Relaxed structures: Im-3m Li(110) on Pmmn CuTe(001)

15 cells of Li(110) on 10 of CuTe(001), with [001] along [3-10]; the film is strained by +0.1% and −0.7% in the plane and +0.2% along its normal. The learned potential PET-MAD placed the film on the substrate, for up to three pairs of terminations. DFT then relaxed up to 6 Å on each side of the interface, with the rest of the substrate held and the rest of the film rigid, and the same atoms of each slab alone.

The interface (Cu40Li75Te40), relaxed in r2SCAN+rVV10:
155
Lattice="-9.5846 3.9844 0 -3.1949 -11.9533 0 0 0 35.84" pbc="T T F"
Te -11.184 -7.982 6.698
Te -7.989 -7.982 6.698
Te -4.795 -7.982 6.698
Te -11.184 -3.997 6.698
Te -7.989 -3.997 6.698
Te -4.795 -3.997 6.698
Te -1.6 -3.997 6.698
Te -7.989 -0.013 6.698
Te -4.795 -0.013 6.698
Te -1.6 -0.013 6.698
Cu -4.791 -9.975 8.362
Cu -11.181 -5.99 8.362
Cu -7.986 -5.99 8.362
Cu -4.791 -5.99 8.362
Cu -11.181 -2.006 8.362
Cu -7.986 -2.006 8.362
Cu -4.791 -2.006 8.362
Cu -1.596 -2.006 8.362
Cu -7.986 1.978 8.362
Cu -4.791 1.978 8.362
Cu -9.579 -7.977 8.88
Cu -6.384 -7.977 8.88
Cu -3.189 -7.977 8.88
Cu -9.579 -3.993 8.88
Cu -6.384 -3.993 8.88
Cu -3.189 -3.993 8.88
Cu -9.579 -0.009 8.88
Cu -6.384 -0.009 8.88
Cu -3.189 -0.009 8.88
Cu -9.579 3.976 8.88
Te -6.392 -9.969 10.534
Te -3.198 -9.969 10.534
Te -9.587 -5.984 10.534
Te -6.392 -5.984 10.534
Te -3.198 -5.984 10.534
Te -9.587 -2 10.534
Te -6.392 -2 10.534
Te -3.198 -2 10.534
Te -9.587 1.985 10.534
Te -6.392 1.985 10.534
Te -11.181 -8.01 13.635
Te -11.16 -3.956 13.629
Te -7.97 -3.976 13.626
Te -1.571 -3.983 13.632
Te -7.979 0.006 13.638
Te -4.82 -0.002 13.647
Te -1.6 -0.007 13.631
Te -8.002 -7.995 13.672
Te -4.788 -7.952 13.682
Te -4.778 -3.998 13.656
Cu -4.703 -9.968 15.242
Cu -11.236 -5.982 15.184
Cu -7.951 -5.971 15.234
Cu -4.839 -5.971 15.304
Cu -11.036 -1.975 15.268
Cu -8.077 -1.985 15.251
Cu -4.722 -2 15.256
Cu -1.661 -1.996 15.251
Cu -7.912 1.972 15.296
Cu -4.916 1.972 15.297
Cu -3.129 -7.913 15.738
Cu -9.569 -3.987 15.733
Cu -3.16 -3.999 15.724
Cu -6.405 -3.918 15.724
Cu -9.565 0.041 15.743
Cu -3.203 -0.006 15.702
Cu -9.573 3.914 15.723
Cu -9.619 -7.972 15.766
Cu -6.416 -7.999 15.757
Cu -6.408 -0.053 15.763
Te -6.375 -10.04 17.44
Te -9.613 -5.958 17.442
Te -3.171 -9.997 17.476
Te -6.416 -5.893 17.508
Te -3.119 -5.917 17.493
Te -6.31 -1.989 17.548
Te -9.687 1.963 17.515
Te -3.235 -1.993 17.59
Te -9.459 -1.947 17.59
Te -6.443 1.935 17.639
Li -4.78 -7.942 18.134
Li -8.009 -7.992 18.265
Li -11.068 -3.908 18.501
Li -11.304 -8.049 18.623
Li -4.72 -3.986 18.911
Li -1.564 -3.977 18.92
Li -7.915 -3.868 18.877
Li -1.625 -0.091 18.879
Li -7.983 0.003 18.887
Li -4.835 -0.027 19.015
Li -6.27 -9.583 20.103
Li -9.586 -6.065 20.14
Li -3.135 -9.745 20.152
Li -3.325 -6.41 20.213
Li -6.476 -6.321 20.163
Li -6.347 2.436 20.508
Li -9.351 -1.88 21.341
Li -3.28 -1.693 21.489
Li -9.457 1.621 21.631
Li -6.072 -2.914 21.657
Li -6.79 -0.091 22.041
Li -2.397 -4.415 22.122
Li -11.385 -4.053 22.088
Li -1.134 0.417 22.066
Li -4.76 -8.447 22.177
Li -7.832 -7.787 22.182
Li -11 -7.342 22.151
Li -8.332 -4.719 22.224
Li -5.105 -5.52 22.348
Li -4.11 1.051 22.254
Li -3.035 -9.65 24.576
Li -6.23 -8.322 24.576
Li -9.425 -6.994 24.576
Li -3.674 -6.729 24.576
Li -6.869 -5.4 24.576
Li -10.064 -4.072 24.576
Li -4.313 -3.807 24.576
Li -7.508 -2.479 24.576
Li -1.757 -2.213 24.576
Li -10.703 -1.15 24.576
Li -4.952 -0.885 24.576
Li -8.147 0.443 24.576
Li -2.397 0.709 24.576
Li -5.591 2.037 24.576
Li -8.786 3.365 24.576
Li -4.637 -8.993 26.995
Li -7.832 -7.665 26.995
Li -2.081 -7.399 26.995
Li -11.027 -6.336 26.995
Li -5.276 -6.071 26.995
Li -8.471 -4.743 26.995
Li -2.72 -4.477 26.995
Li -5.915 -3.149 26.995
Li -9.11 -1.821 26.995
Li -3.359 -1.555 26.995
Li -6.554 -0.227 26.995
Li -0.803 0.039 26.995
Li -9.749 1.101 26.995
Li -3.998 1.367 26.995
Li -7.193 2.695 26.995
Li -3.044 -9.649 29.36
Li -6.239 -8.321 29.36
Li -9.434 -6.993 29.36
Li -3.683 -6.728 29.36
Li -6.878 -5.399 29.36
Li -10.073 -4.071 29.36
Li -4.322 -3.806 29.36
Li -7.517 -2.478 29.36
Li -1.766 -2.212 29.36
Li -10.712 -1.149 29.36
Li -4.961 -0.884 29.36
Li -8.156 0.444 29.36
Li -2.405 0.71 29.36
Li -5.6 2.038 29.36
Li -8.795 3.366 29.36

The strained slab of Im-3m Li(110) alone (Li75), relaxed in r2SCAN+rVV10:
75
Lattice="-9.5846 3.9844 0 -3.1949 -11.9533 0 0 0 23.04" pbc="T T F"
Li -3.026 -9.647 6.739
Li -6.221 -8.319 6.739
Li -9.416 -6.991 6.739
Li -3.665 -6.725 6.739
Li -6.86 -5.397 6.739
Li -10.055 -4.069 6.739
Li -4.304 -3.803 6.739
Li -7.499 -2.475 6.739
Li -1.748 -2.209 6.739
Li -10.694 -1.147 6.739
Li -4.943 -0.881 6.739
Li -8.138 0.447 6.739
Li -2.387 0.713 6.739
Li -5.582 2.041 6.739
Li -8.777 3.369 6.739
Li -4.617 -8.987 9.102
Li -7.812 -7.659 9.102
Li -2.061 -7.394 9.102
Li -11.007 -6.331 9.102
Li -5.256 -6.065 9.102
Li -8.451 -4.737 9.102
Li -2.7 -4.472 9.102
Li -5.895 -3.144 9.102
Li -9.09 -1.815 9.102
Li -3.339 -1.55 9.102
Li -6.534 -0.222 9.102
Li -0.784 0.044 9.102
Li -9.729 1.106 9.102
Li -3.978 1.372 9.102
Li -7.173 2.7 9.102
Li -3.017 -9.649 11.517
Li -6.212 -8.321 11.517
Li -9.407 -6.993 11.517
Li -3.656 -6.727 11.517
Li -6.851 -5.399 11.517
Li -10.046 -4.071 11.517
Li -4.295 -3.805 11.517
Li -7.49 -2.477 11.517
Li -1.739 -2.211 11.517
Li -10.685 -1.149 11.517
Li -4.934 -0.883 11.517
Li -8.129 0.445 11.517
Li -2.378 0.711 11.517
Li -5.573 2.039 11.517
Li -8.768 3.367 11.517
Li -4.618 -8.991 13.936
Li -7.813 -7.663 13.936
Li -2.062 -7.397 13.936
Li -11.008 -6.335 13.936
Li -5.257 -6.069 13.936
Li -8.452 -4.741 13.936
Li -2.701 -4.475 13.936
Li -5.896 -3.147 13.936
Li -9.091 -1.819 13.936
Li -3.34 -1.553 13.936
Li -6.535 -0.225 13.936
Li -0.785 0.04 13.936
Li -9.73 1.103 13.936
Li -3.979 1.368 13.936
Li -7.174 2.697 13.936
Li -3.026 -9.648 16.301
Li -6.22 -8.32 16.301
Li -9.415 -6.992 16.301
Li -3.665 -6.726 16.301
Li -6.859 -5.398 16.301
Li -10.054 -4.07 16.301
Li -4.304 -3.804 16.301
Li -7.498 -2.476 16.301
Li -1.748 -2.21 16.301
Li -10.693 -1.148 16.301
Li -4.943 -0.882 16.301
Li -8.137 0.446 16.301
Li -2.387 0.712 16.301
Li -5.582 2.04 16.301
Li -8.776 3.368 16.301
